Relaxed point defects in Mg2In2SeS4 (P-3m1)

Each is one defect in a periodic cell, named by the atoms that it adds and removes. Nearby atoms may have rearranged, and its site needn't be the most stable one. Unless it was free, the lattice is the bulk crystal's, which may come from another functional.

One interstitial H atom (HIn14Mg14S28Se7, charge +1), loosely relaxed in r2SCAN+rVV10:
64
Lattice="7.7771 6.7351 0 -1.9443 10.1027 0 0 0 15.7488" pbc="T T T"
Se 1.895 3.301 0.004
Se 3.907 6.723 0.017
Mg 1.9 5.623 1.58
Mg 0.032 8.969 1.646
Mg 3.871 9.005 1.59
Mg 1.887 12.322 1.615
Mg 5.796 12.384 1.593
Mg -0.059 2.364 1.737
Mg 5.625 5.585 1.818
S 3.855 11.252 2.834
S 5.777 14.642 2.836
S 3.751 4.431 2.913
S -0.05 4.581 2.884
S 1.948 7.858 2.852
S 5.795 7.874 2.877
S -0.062 11.222 2.859
In 1.934 7.872 5.238
In -0.014 11.232 5.245
In 3.872 11.247 5.218
In 5.822 14.614 5.225
In -0.013 4.52 5.271
In 3.856 4.498 5.303
In 5.815 7.882 5.269
S -0.01 2.268 6.365
S 1.918 5.648 6.393
S 5.819 5.628 6.36
S -0.017 8.988 6.358
S 3.864 9.011 6.358
S 1.926 12.343 6.374
S 5.801 12.379 6.355
S 3.889 11.218 9.344
S 0.035 4.489 9.364
S 3.91 4.517 9.385
S 1.962 7.851 9.367
S 5.847 7.868 9.378
S 0.016 11.241 9.375
S 5.837 14.604 9.369
In 5.841 12.342 10.427
In 0.008 2.256 10.499
In 1.956 5.623 10.516
In 5.848 5.635 10.513
In 0.018 8.988 10.46
In 3.894 8.99 10.487
In 1.967 12.367 10.471
S 5.851 12.221 12.817
S 0.038 2.222 12.884
S 1.957 5.603 12.902
S 5.887 5.618 12.901
S 0.017 8.965 12.852
S 3.864 8.966 12.873
S 2.027 12.391 12.86
Mg 5.895 14.418 13.916
Mg 0.12 11.241 13.993
Mg 0.024 4.461 14.143
Mg 3.902 4.512 14.143
Mg 1.947 7.845 14.148
Mg 5.804 7.906 14.088
Mg 3.899 11.194 14.131
Se 0.038 0.079 15.741
Se -0.024 6.77 15.724
Se 1.94 10.128 15.727
Se 5.831 10.108 15.745
Se 3.924 13.558 15.736
H 5.092 15.604 15.735

One interstitial H atom (HIn14Mg14S28Se7, charge -1), loosely relaxed in r2SCAN+rVV10:
64
Lattice="7.7771 6.7351 0 -1.9443 10.1027 0 0 0 15.7488" pbc="T T T"
Mg -0.039 2.251 1.613
Mg 1.948 5.583 1.61
Mg 5.827 5.611 1.618
Mg 0.018 8.993 1.626
Mg 3.858 8.99 1.627
Mg 1.936 12.319 1.625
Mg 5.844 12.37 1.61
S -0.008 4.492 2.838
S 1.939 7.803 2.818
S -0.054 11.25 2.82
S 3.925 11.25 2.821
S 3.892 4.47 2.853
S 5.806 7.855 2.856
S 5.836 14.607 2.854
H 1.934 10.096 4.825
In -0.006 4.501 5.234
In 3.821 4.571 5.243
In 5.917 7.873 5.248
In 1.933 8.114 5.213
In 0.2 11.11 5.215
In 3.683 11.12 5.217
In 5.786 14.516 5.245
S 0.116 2.235 6.288
S 5.818 5.615 6.335
S 1.891 5.746 6.292
S 5.745 12.262 6.297
S 4.007 8.925 6.446
S 1.934 12.494 6.446
S -0.143 8.92 6.455
S -0.008 4.491 9.38
S 3.882 4.503 9.394
S 1.938 7.863 9.387
S 5.84 7.852 9.396
S -0.002 11.229 9.386
S 3.879 11.224 9.386
S 5.814 14.581 9.395
In -0.002 2.25 10.512
In 1.931 5.619 10.509
In 5.825 5.614 10.524
In -0.015 8.982 10.502
In 3.886 8.98 10.506
In 5.821 12.341 10.513
In 1.938 12.356 10.506
S -0.007 2.252 12.891
S 1.933 5.622 12.888
S 5.824 5.618 12.9
S -0.011 8.986 12.881
S 3.88 8.984 12.885
S 1.935 12.357 12.885
S 5.822 12.351 12.892
Mg -0.008 4.496 14.166
Mg 3.877 4.496 14.166
Mg 1.936 7.864 14.159
Mg 5.824 7.863 14.166
Mg -0.009 11.228 14.159
Mg 3.876 11.231 14.16
Mg 5.825 14.597 14.166
Se 1.938 3.367 15.731
Se -0.006 6.74 15.731
Se 3.885 6.737 15.737
Se 7.77 6.732 15.737
Se 1.937 10.105 15.72
Se 5.822 10.103 15.732
Se 3.878 13.474 15.737

One S vacancy (In14Mg14S27Se7, charge +2), loosely relaxed in r2SCAN+rVV10:
62
Lattice="7.7773 6.7354 0 -1.9443 10.1031 0 0 0 15.75" pbc="T T T"
Se 3.819 6.695 0.071
Se 0 6.824 0.072
Se 2.022 10.076 0.069
Mg 0.005 2.248 1.613
Mg 5.828 5.591 1.624
Mg 1.973 12.359 1.621
Mg 5.819 12.373 1.624
Mg 1.915 5.629 1.688
Mg 0.024 9.009 1.683
Mg 3.902 8.957 1.682
S -0.022 4.481 2.862
S 3.874 4.485 2.855
S 5.858 7.845 2.862
S 1.949 7.864 2.935
S 3.908 11.222 2.857
S 0.007 11.256 2.863
S 5.836 14.614 2.856
In 3.871 4.463 5.233
In 0.002 4.595 5.235
In 5.731 7.801 5.234
In 0.085 11.159 5.235
In 3.914 11.221 5.236
In 5.814 14.612 5.234
In 1.941 7.853 5.316
S -0.008 2.242 6.314
S 1.955 5.595 6.406
S 5.807 5.594 6.376
S -0.028 8.97 6.406
S 3.89 8.999 6.406
S 1.959 12.337 6.372
S 5.827 12.37 6.376
In -0.005 2.232 8.944
S 0.01 4.632 9.297
S 5.692 7.769 9.286
S 0.131 11.12 9.295
S 3.904 4.482 9.402
S 1.952 7.847 9.447
S 3.886 11.227 9.404
S 5.83 14.564 9.403
In 1.986 5.593 10.548
In 5.865 5.591 10.536
In -0.028 8.934 10.547
In 3.882 9.01 10.545
In 5.81 12.313 10.542
In 1.935 12.368 10.532
S 1.91 5.58 12.924
S 5.848 5.671 12.911
S -0.02 9.039 12.922
S 3.941 8.977 12.923
S 1.895 12.348 12.909
S 5.873 12.314 12.918
Mg 1.944 7.869 14.149
Mg 3.893 4.494 14.16
Mg 3.891 11.241 14.158
Mg 5.825 14.599 14.16
Mg 0.004 4.697 14.376
Mg 5.656 7.765 14.373
Mg 0.176 11.133 14.37
Se -0.004 0.057 15.696
Se 1.9 3.337 15.694
Se 5.886 10.083 15.696
Se 3.891 13.478 15.741

One S vacancy (In14Mg14S27Se7), relaxed in r2SCAN+rVV10:
62
Lattice="7.7773 6.7354 0 -1.9443 10.1031 0 0 0 15.75" pbc="T T T"
Se 3.842 6.702 0.014
Se -0.004 6.789 0.014
Se 1.997 10.082 0.011
Mg 0.003 2.241 1.561
Mg 1.921 5.607 1.605
Mg 5.827 5.593 1.573
Mg 0.016 8.997 1.605
Mg 3.902 8.954 1.604
Mg 1.965 12.343 1.57
Mg 5.827 12.362 1.572
S -0.016 4.48 2.819
S 3.876 4.476 2.827
S 5.848 7.841 2.818
S 0.009 11.237 2.819
S 3.909 11.211 2.825
S 5.838 14.606 2.83
S 1.947 7.852 2.864
In 0.002 4.476 5.209
In 3.882 4.481 5.215
In 1.947 7.854 5.249
In 5.845 7.856 5.209
In -0.007 11.228 5.21
In 3.899 11.219 5.214
In 5.832 14.601 5.218
S -0.002 2.243 6.339
S 1.935 5.599 6.344
S 5.821 5.614 6.332
S -0.006 8.992 6.343
S 3.905 8.978 6.342
S 1.945 12.337 6.329
S 5.841 12.352 6.328
S 3.899 4.502 9.386
S 1.943 7.858 9.378
S 3.875 11.216 9.389
S 5.845 14.582 9.382
S -0.006 4.31 9.541
S 5.996 7.949 9.543
S -0.146 11.329 9.541
In 1.887 5.587 10.449
In 0.002 9.05 10.449
In 5.84 5.667 10.451
In 3.938 8.941 10.455
In 1.904 12.33 10.461
In 5.871 12.321 10.455
In -0.002 2.25 11.407
S 1.926 5.595 12.863
S 5.848 5.637 12.864
S -0.014 8.998 12.863
S 3.899 8.972 12.867
S 5.846 12.331 12.867
S 1.924 12.361 12.872
Mg 3.895 4.497 14.086
Mg 1.936 7.857 14.083
Mg 3.886 11.233 14.084
Mg 5.825 14.59 14.087
Mg 0 4.644 14.23
Mg 5.694 7.782 14.23
Mg 0.133 11.147 14.23
Se -0.001 0.047 15.657
Se 1.901 3.339 15.657
Se 5.876 10.077 15.653
Se 3.89 13.472 15.728

One S vacancy (In14Mg14S27Se7, charge +1, atomic moments summing to 0.7 μB), loosely relaxed in r2SCAN+rVV10:
62
Lattice="7.7773 6.7354 0 -1.9443 10.1031 0 0 0 15.75" pbc="T T T"
Se 3.892 13.476 0.011
Se 3.814 6.695 0.076
Se 0.002 6.827 0.075
Se 2.024 10.073 0.074
Mg 0.004 2.245 1.605
Mg 5.823 5.588 1.62
Mg 1.978 12.352 1.621
Mg 5.819 12.377 1.62
Mg 1.918 5.628 1.679
Mg 0.029 9.002 1.679
Mg 3.896 8.954 1.678
S -0.021 4.49 2.836
S 5.848 7.839 2.842
S 0.015 11.247 2.843
S 3.87 4.478 2.856
S 1.949 7.86 2.941
S 3.915 11.217 2.858
S 5.836 14.62 2.857
In 3.88 4.46 5.239
In 0.005 4.571 5.216
In 5.761 7.817 5.221
In 0.071 11.181 5.223
In 3.914 11.229 5.242
In 5.817 14.608 5.24
In 1.943 7.856 5.327
S -0.001 2.248 6.26
S 1.955 5.588 6.388
S 5.811 5.602 6.363
S -0.03 8.982 6.39
S 3.9 9.002 6.389
S 1.96 12.335 6.371
S 5.837 12.366 6.366
In -0.007 2.209 9.036
S 0.02 4.753 9.292
S 5.544 7.714 9.292
S 0.27 11.062 9.292
S 3.877 4.429 9.437
S 3.957 11.24 9.435
S 5.787 14.623 9.438
S 1.916 7.841 9.453
In 1.97 5.598 10.542
In 5.792 5.613 10.546
In -0.027 8.954 10.54
In 3.844 9.003 10.534
In 1.974 12.312 10.547
In 5.866 12.366 10.545
S 1.923 5.579 12.932
S 5.841 5.66 12.934
S -0.023 9.028 12.93
S 3.923 8.985 12.928
S 1.91 12.346 12.935
S 5.875 12.324 12.934
Mg 1.942 7.866 14.133
Mg 3.895 11.239 14.15
Mg 3.894 4.49 14.156
Mg 5.826 14.599 14.154
Mg 0.008 4.706 14.362
Mg 5.641 7.763 14.356
Mg 0.183 11.123 14.356
Se -0.007 0.061 15.692
Se 1.897 3.331 15.692
Se 5.889 10.08 15.69
